Relaxed structures from a DFT study of interstitial H near the interface of Si3N4 on the polar faces of GaN

They can include metastable forms and reference structures, such as a clean host or a free molecule. Learned potentials proposed many of the starting structures, and made any amorphous part.

A periodic cell (Ga150H43N292Si100, net moment 1 μB), relaxed in HSE06:
585
Lattice="11.0371 11.4701 0 -11.9201 11.4701 0 -0.2932 -0.2245 23.9293" pbc="T T T"
H -4.257 10.312 0.022
H 7.276 10.375 0.054
N -1.766 12.704 0.447
N 0.026 6.617 0.536
N -0.425 18.117 0.534
N -2.303 4.394 0.697
N 9.582 12.762 0.729
N -2.744 15.882 0.679
N -5.803 16.454 0.744
N 0.768 3.559 0.838
N 2.153 8.856 0.84
N -0.95 9.634 0.789
N -7.195 11.096 0.767
N 4.291 11.087 0.781
N -4.933 13.439 0.813
N -8.089 14.185 0.816
N 3.373 14.192 0.841
N 0.308 15.044 0.83
N 5.681 16.455 0.769
N 1.701 20.351 0.831
N -1.431 21.139 0.825
N 3.047 5.774 0.886
N -3.183 7.359 0.927
N -6.228 8.088 0.896
N 5.249 8.08 0.901
N 1.231 11.905 0.864
N 6.499 13.451 0.865
N 2.602 17.259 0.888
N -3.635 18.837 0.923
N -4.071 10.404 1.009
N 7.393 10.413 1.053
N -10.285 11.95 1.068
Ga -3.183 13.974 1.247
Ga -1.351 7.835 1.344
Ga -2.253 10.973 1.317
Ga 8.235 13.973 1.339
Ga -1.815 19.32 1.349
Ga -0.539 4.871 1.411
Ga 4.743 6.265 1.413
Ga 1.769 7.029 1.366
Ga 0.83 10.184 1.395
Ga 9.181 11.019 1.424
Ga -0.047 13.158 1.361
Ga -6.228 14.656 1.399
Ga 5.212 14.657 1.435
Ga -0.979 16.354 1.409
Ga -4.087 17.04 1.443
Ga 4.306 17.735 1.413
Ga 1.322 18.503 1.367
Ga 0.34 21.589 1.427
Ga 0.24 1.771 1.456
Ga 2.569 4.085 1.467
Ga -3.634 5.56 1.454
Ga -7.572 9.341 1.493
Ga 3.903 9.341 1.498
Ga -5.386 11.746 1.451
Ga 6.062 11.751 1.478
Ga -8.474 12.41 1.479
Ga 2.923 12.375 1.453
Ga 2.124 15.561 1.464
Ga -4.486 8.615 1.56
Ga 6.979 8.625 1.565
N -0.524 4.829 3.341
N -1.382 7.847 3.311
N -2.27 10.941 3.297
N -0.099 13.219 3.339
N -3.133 13.98 3.267
N -0.965 16.311 3.332
N -1.825 19.325 3.316
N 0.344 1.748 3.402
N 2.56 4.001 3.411
N -3.616 5.559 3.381
N 4.805 6.318 3.385
N 1.679 7.09 3.354
N -7.583 9.372 3.41
N 3.895 9.366 3.418
N 0.802 10.125 3.368
N 9.195 10.932 3.387
N -5.401 11.67 3.401
N 6.071 11.67 3.434
N -8.463 12.421 3.407
N 3.02 12.424 3.408
N 8.312 13.996 3.359
N -6.28 14.734 3.361
N 5.184 14.745 3.395
N 2.11 15.481 3.408
N -4.057 17.024 3.368
N 4.362 17.796 3.386
N 1.235 18.574 3.352
N 0.358 21.614 3.371
N -4.487 8.619 3.463
N 6.986 8.614 3.473
Ga 0.795 3.53 4.026
Ga -2.285 4.283 4.01
Ga 3.015 5.811 3.98
Ga -0.064 6.601 4.017
Ga -3.137 7.339 4.017
Ga 2.109 8.863 4.025
Ga -0.959 9.647 3.977
Ga -4.031 10.431 4.008
Ga 7.425 10.425 4.044
Ga -10.251 11.934 4.034
Ga 1.228 11.925 3.985
Ga -1.839 12.711 3.991
Ga 9.611 12.718 4.036
Ga -4.916 13.473 3.954
Ga 6.536 13.475 3.994
Ga -8.026 14.219 4.037
Ga 3.437 14.211 4.038
Ga 0.347 14.986 3.998
Ga -2.72 15.744 3.976
Ga -5.826 16.505 4.017
Ga 5.65 16.509 4.029
Ga 2.572 17.283 3.978
Ga -0.508 18.076 4.017
Ga -3.584 18.808 4.018
Ga 1.674 20.335 4.03
Ga -1.415 21.117 4.009
Ga -6.257 8.086 4.059
Ga 5.215 8.085 4.062
Ga -7.139 11.156 4.064
Ga 4.324 11.16 4.069
N 3.014 5.805 5.947
N -0.961 9.648 5.936
N -4.921 13.459 5.926
N -2.714 15.748 5.928
N 2.571 17.28 5.945
N -1.396 1.229 5.993
N 0.802 3.517 5.973
N -2.272 4.287 5.959
N -0.075 6.584 5.965
N -3.145 7.349 5.959
N -6.261 8.1 5.991
N 5.216 8.095 5.996
N -9.358 8.881 5.972
N 2.12 8.875 5.973
N -4.034 10.417 5.958
N 7.437 10.413 5.99
N -7.145 11.163 6
N 4.327 11.159 6.011
N -10.238 11.929 5.984
N 1.235 11.929 5.961
N -1.837 12.695 5.954
N 6.545 13.459 5.963
N -8.026 14.213 5.981
N 3.444 14.216 5.987
N 0.356 14.984 5.953
N -5.813 16.504 5.958
N 5.664 16.509 5.971
N -0.517 18.055 5.963
N -3.586 18.816 5.96
N -1.395 21.117 5.959
Ga 0.369 1.738 6.644
Ga -2.733 2.501 6.602
Ga 2.571 4.028 6.609
Ga -0.508 4.797 6.607
Ga -3.606 5.561 6.576
Ga 4.775 6.3 6.6
Ga 1.703 7.086 6.595
Ga -1.384 7.88 6.604
Ga -4.482 8.628 6.579
Ga 6.992 8.621 6.588
Ga -7.59 9.373 6.617
Ga 3.883 9.371 6.618
Ga -10.677 10.15 6.641
Ga 0.799 10.152 6.62
Ga -2.27 10.913 6.61
Ga 9.203 10.912 6.627
Ga -5.365 11.682 6.6
Ga 6.1 11.68 6.618
Ga -8.477 12.438 6.636
Ga 2.991 12.437 6.629
Ga -0.071 13.204 6.622
Ga -3.164 13.965 6.582
Ga -6.251 14.716 6.592
Ga 5.215 14.72 6.604
Ga 2.123 15.498 6.602
Ga -0.951 16.26 6.591
Ga -4.044 17.024 6.564
Ga 4.332 17.773 6.603
Ga 1.262 18.555 6.594
Ga -1.827 19.345 6.61
N -3.607 5.569 8.511
N -6.697 6.291 8.549
N 4.783 6.287 8.546
N 1.712 7.088 8.537
N -4.487 8.628 8.522
N 6.99 8.624 8.529
N -3.167 13.967 8.534
N -6.257 14.707 8.541
N -0.935 16.261 8.541
N -4.045 17.034 8.499
N 1.27 18.558 8.534
N 0.386 1.729 8.609
N -2.729 2.501 8.553
N 2.575 4.019 8.563
N -0.49 4.793 8.555
N -1.375 7.904 8.553
N -7.589 9.357 8.552
N 3.885 9.356 8.556
N -10.666 10.147 8.603
N 0.809 10.147 8.591
N -2.27 10.909 8.57
N 9.208 10.907 8.584
N -5.377 11.665 8.559
N 6.096 11.664 8.576
N -8.476 12.436 8.584
N 2.996 12.437 8.583
N -0.059 13.199 8.594
N 5.215 14.711 8.553
N 2.128 15.491 8.559
N -1.817 19.373 8.556
Ga -2.28 4.305 9.135
Ga -0.058 6.603 9.145
Ga -3.149 7.356 9.128
Ga -6.247 8.081 9.145
Ga 5.227 8.081 9.144
Ga -2.72 15.77 9.128
Ga -0.5 18.069 9.14
Ga -3.592 18.822 9.126
Ga -1.4 1.229 9.2
Ga 0.831 3.517 9.249
Ga -5.357 5.019 9.165
Ga 3.009 5.802 9.201
Ga -9.346 8.855 9.223
Ga 2.127 8.859 9.224
Ga -4.039 10.397 9.19
Ga 7.435 10.396 9.196
Ga -7.161 11.139 9.182
Ga 4.309 11.14 9.185
Ga -1.839 12.698 9.192
Ga -4.93 13.449 9.187
Ga 6.541 13.451 9.194
Ga -8.024 14.222 9.22
Ga 3.447 14.221 9.221
Ga 0.386 14.984 9.24
Ga -5.796 16.487 9.156
Ga 2.567 17.27 9.202
Ga -0.938 9.679 9.286
Ga -10.216 11.913 9.291
Ga 1.257 11.911 9.283
Ga -1.38 21.147 9.293
N -3.133 7.375 11.041
N -3.577 18.842 11.038
N -1.418 1.241 11.137
N -2.28 4.342 11.056
N -5.337 4.98 11.115
N 3.006 5.803 11.144
N -0.059 6.634 11.063
N -6.229 8.041 11.08
N 5.244 8.045 11.078
N -7.197 11.086 11.116
N 4.275 11.088 11.119
N -1.859 12.71 11.131
N -2.723 15.806 11.05
N -5.778 16.45 11.105
N 2.565 17.269 11.147
N -0.501 18.1 11.058
N 0.831 3.529 11.241
N -9.328 8.824 11.174
N 2.143 8.831 11.181
N -4.048 10.39 11.158
N 7.426 10.391 11.163
N -4.926 13.428 11.152
N 6.546 13.429 11.159
N -8.022 14.224 11.171
N 3.451 14.224 11.175
N 0.387 14.996 11.235
N -0.927 9.739 11.319
N -10.202 11.894 11.267
N 1.271 11.893 11.26
N -1.366 21.208 11.321
Ga -2.71 2.565 11.69
Ga -0.518 4.866 11.656
Ga -3.607 5.621 11.723
Ga -6.68 6.246 11.713
Ga 4.799 6.249 11.702
Ga -1.387 7.894 11.738
Ga -4.478 8.583 11.71
Ga 6.998 8.582 11.704
Ga -5.441 11.624 11.717
Ga 6.031 11.625 11.72
Ga -3.146 14.031 11.696
Ga -0.96 16.333 11.651
Ga -4.049 17.087 11.716
Ga -1.83 19.361 11.733
Ga 0.351 1.711 11.847
Ga 1.675 7.05 11.82
Ga -7.544 9.274 11.753
Ga 3.928 9.277 11.751
Ga -0.091 13.18 11.845
Ga -6.251 14.683 11.772
Ga 5.221 14.683 11.779
Ga 1.233 18.516 11.814
Ga 2.61 4.052 11.922
Ga -2.35 10.999 11.866
Ga 9.125 10.999 11.866
Ga -8.428 12.429 11.864
Ga 3.042 12.429 11.865
Ga 2.163 15.52 11.926
Ga -10.543 10.096 12.001
Ga 0.927 10.102 12.01
H 0.202 1.526 13.389
H -8.162 12.582 13.444
H 3.282 12.575 13.447
H -0.231 12.985 13.388
N -2.547 2.953 13.537
N -5.798 11.474 13.55
N -2.966 14.413 13.547
N -0.677 5.192 13.589
N -3.387 5.77 13.637
N -6.453 6.083 13.607
N 5.027 6.094 13.592
N -1.477 7.81 13.634
N -4.486 8.269 13.599
N 6.987 8.27 13.591
N 5.666 11.48 13.555
N -1.119 16.657 13.582
N -3.832 17.232 13.63
N -1.923 19.271 13.627
N 1.404 7.123 13.742
N -7.404 8.656 13.74
N 4.058 8.671 13.742
N 0.962 18.585 13.736
N 2.969 4.277 13.793
N 2.514 15.74 13.802
N -9.871 9.794 13.928
N -2.881 11.459 13.935
N 8.583 11.462 13.923
N -6.325 14.594 13.862
N 5.138 14.59 13.876
H -0.006 4.532 14.007
N 1.565 9.806 13.964
H -0.453 15.993 14.004
Si -2.32 4.565 14.078
H -7.205 9.589 14.128
H 4.265 9.604 14.127
H -5.353 14.845 14.075
H 6.109 14.843 14.088
Si -2.759 16.033 14.077
Si -3.518 18.874 14.147
Si -3.069 7.408 14.157
Si -5.97 7.59 14.198
Si 5.499 7.602 14.19
Si -0.214 6.829 14.268
Si -7.347 16.111 14.347
Si -0.657 18.292 14.259
H 0.487 2.666 14.442
Si 4.116 16.104 14.364
Si 2.385 8.331 14.484
H -2.143 10.965 14.485
H 9.332 10.971 14.465
H 0.022 14.117 14.465
Si 1.958 19.784 14.473
Si -4.505 11.171 14.622
Si 6.965 11.174 14.62
Si -6.293 12.801 14.582
Si 5.177 12.803 14.592
Si -3.065 13.178 14.711
Si 8.405 13.182 14.692
N 0.588 3.396 15.148
Si -10.538 10.584 15.214
N 0.121 14.863 15.155
Si 2.206 3.91 15.268
Si 0.901 10.588 15.262
N -4.642 12.836 15.283
N 6.833 12.839 15.286
Si 1.742 15.374 15.273
N -10.352 12.262 15.454
N 1.087 12.264 15.516
N -1.208 22.1 15.595
N -2.257 4.307 15.743
N -0.8 10.638 15.687
N -2.704 15.785 15.742
N -1.342 1.831 15.844
N -8.514 14.213 15.831
N -5.771 7.636 15.908
N 5.696 7.646 15.898
N -2.998 7.845 15.864
N -4.874 10.166 15.928
N 6.595 10.169 15.924
N -7.238 11.931 15.896
N 4.226 11.934 15.905
N -1.804 13.299 15.907
N 2.93 14.205 15.851
N -3.451 19.315 15.851
N -0.375 6.78 16.016
N -0.827 18.24 16.004
N -7.185 16.305 16.072
N 4.265 16.292 16.094
Si -0.065 0.791 16.194
Si -0.837 3.449 16.154
N -8.658 8.021 16.163
N 2.811 8.036 16.173
Si -1.295 14.922 16.171
Si -0.532 12.264 16.29
Si -8.871 12.648 16.251
Si 2.587 12.643 16.283
H -2.407 5.097 16.355
N 1.979 5.248 16.406
Si -4.43 8.579 16.443
Si 7.041 8.581 16.434
H -2.865 16.571 16.356
N 1.514 16.717 16.404
Si -1.66 7.567 16.906
Si -7.089 7.918 16.9
Si 4.385 7.93 16.899
N -10.174 10.014 16.857
N 1.292 10.017 16.9
Si -6.19 10.86 16.919
Si 5.278 10.861 16.918
Si -2.107 19.045 16.883
Si -7.338 14.811 16.959
Si 4.094 14.803 16.989
H -5.459 13.51 17.065
H 5.97 13.511 17.066
Si 0.056 17.214 17.15
Si 3.48 5.391 17.195
Si 0.516 5.742 17.15
Si 3.007 16.857 17.207
Si -0.797 21.661 17.23
Si -0.359 10.187 17.307
N -7.226 9.57 17.509
N 4.249 9.576 17.521
N -0.387 4.216 17.59
Si -8.959 9.156 17.58
Si 2.518 9.157 17.601
N -0.841 15.676 17.611
N -6.192 13.824 17.703
N 5.249 13.817 17.722
H -4.66 6.05 17.846
H -5.093 17.503 17.826
N -0.126 0.313 17.894
N -1.166 8.899 17.947
N -9.325 12.831 17.887
N 2.157 12.82 17.93
N -1.602 20.384 17.897
N -0.578 11.774 18.01
N -2.067 6.414 18.095
N 4.087 6.697 18.098
N 7.082 8.763 18.147
N -2.507 17.899 18.08
N 3.63 18.16 18.103
N 3.562 4.003 18.188
N -4.389 8.76 18.157
N -5.077 11.582 18.181
N 6.4 11.58 18.169
N 3.06 15.467 18.208
H -9.899 12.106 18.289
H 1.616 12.076 18.343
H 8.302 13.647 18.379
N 0.616 6.729 18.592
N 0.171 18.218 18.576
Si -3.542 5.985 18.802
H -3.196 13.618 18.76
Si -3.977 17.456 18.784
N -1.877 2.216 18.916
Si -4.108 10.355 18.885
Si 7.379 10.359 18.868
Si -9.169 14.191 18.905
Si 2.239 14.192 18.945
Si -1.426 3.884 19.004
Si -1.84 15.356 19.05
N -2.253 13.675 19.127
Si 5.47 12.736 19.152
Si -6.037 12.755 19.157
Si -1.116 0.731 19.269
N -3.118 4.426 19.347
N -9.354 8.84 19.318
N 2.118 8.838 19.335
N -3.543 15.897 19.337
Si -0.896 6.48 19.383
N 8.994 10.692 19.413
Si -1.548 12.143 19.425
Si -1.343 17.992 19.366
N -2.492 10.659 19.503
Si -1.363 9.275 19.648
Si -1.802 20.789 19.598
Si -4.963 8.111 19.72
Si 6.519 8.124 19.714
Si 4.296 6.277 19.82
Si 3.844 17.733 19.823
Si 1.616 7.256 19.936
Si 1.171 18.733 19.924
N 1.438 3.061 19.962
N -6.91 11.355 19.964
N 4.549 11.395 19.96
N -7.972 13.692 20.02
N 0.863 14.495 19.97
N -0.527 4.93 20.061
N 3.376 13.753 20.13
N -0.974 16.456 20.068
N -6.472 16.365 20.178
N 4.993 16.359 20.182
N -4.409 18.32 20.233
N 2.589 5.864 20.269
N -3.973 6.846 20.253
N -1.57 7.745 20.325
N -6.572 7.91 20.271
N 4.914 7.923 20.27
N -4.82 9.732 20.326
N 6.673 9.748 20.322
N 2.127 17.328 20.269
N -2.018 19.264 20.297
Si -4.356 4.025 20.442
N -5.471 13.944 20.369
N 5.961 13.933 20.366
Si -4.786 15.519 20.435
Si -9.755 10.064 20.546
N -9.742 11.788 20.462
N 1.704 11.78 20.508
N -0.463 21.389 20.549
Si 1.165 4.653 20.605
N -0.017 9.87 20.598
Si 1.729 10.053 20.58
Si 0.692 16.127 20.61
Si -6.985 14.814 20.74
N -0.464 1.045 20.848
Si -6.682 9.713 20.801
Si 4.805 9.738 20.806
Si -8.117 12.165 20.781
Si 3.339 12.19 20.806
Si 4.463 14.821 20.762
Si 1.142 1.608 20.95
H -0.805 22.271 20.955
H -0.375 10.683 21.112
N -0.922 12.392 21.145
Si 0.696 13.063 21.055
Si -2.774 7.33 21.476
N 0.704 7.327 21.548
H 0.152 8.182 21.504
Si -3.216 18.83 21.453
N 0.255 18.839 21.538
H -0.297 19.695 21.485
N -8.338 9.875 21.665
N 3.155 9.883 21.669
Si -4.198 10.058 21.922
Si 7.291 10.061 21.937
N -4.1 4.26 22.182
N 8.043 11.65 22.208
N -3.537 11.719 22.16
N -4.558 15.781 22.175
N 0.791 4.785 22.318
N -3.265 8.704 22.33
N 8.193 8.689 22.343
N 0.335 16.3 22.321
N -2.366 17.485 22.344
N -1.92 5.961 22.352
N -5.939 10.118 22.411
N 5.548 10.145 22.404
H 7.271 12.292 22.397
N -7.417 15.084 22.385
N 4.082 15.093 22.42
Si -1.469 1.065 22.509
N 1.664 2.227 22.519
H 5.457 6.112 22.549
H -4.346 12.264 22.471
N -7.841 12.394 22.462
N 3.632 12.401 22.482
Si -2.108 12.716 22.504
N 1.233 13.77 22.539
N -1.802 14.496 22.522
N -1.312 2.923 22.574
H -5.953 6.096 22.559
Si -0.16 6.188 22.637
Si -0.609 17.706 22.631
Si -2.487 4.307 22.848
Si -2.951 15.864 22.832
Si -7.417 10.812 22.939
Si -6.148 16.189 22.918
Si 5.362 16.167 22.945
H -0.361 0.194 23.006
Si 0.378 3.298 23.033
Si 4.066 10.823 22.96
Si -8.504 13.858 23.019
Si 2.986 13.871 23.047
Si -0.065 14.821 23.036
H 1.918 8.635 23.75
H -1.311 9.391 23.7
H 1.459 20.118 23.74
H -1.815 20.931 23.737
H -3.525 7.295 23.846
H -6.477 7.917 23.808
H 5 7.916 23.813
H -3.976 18.797 23.844
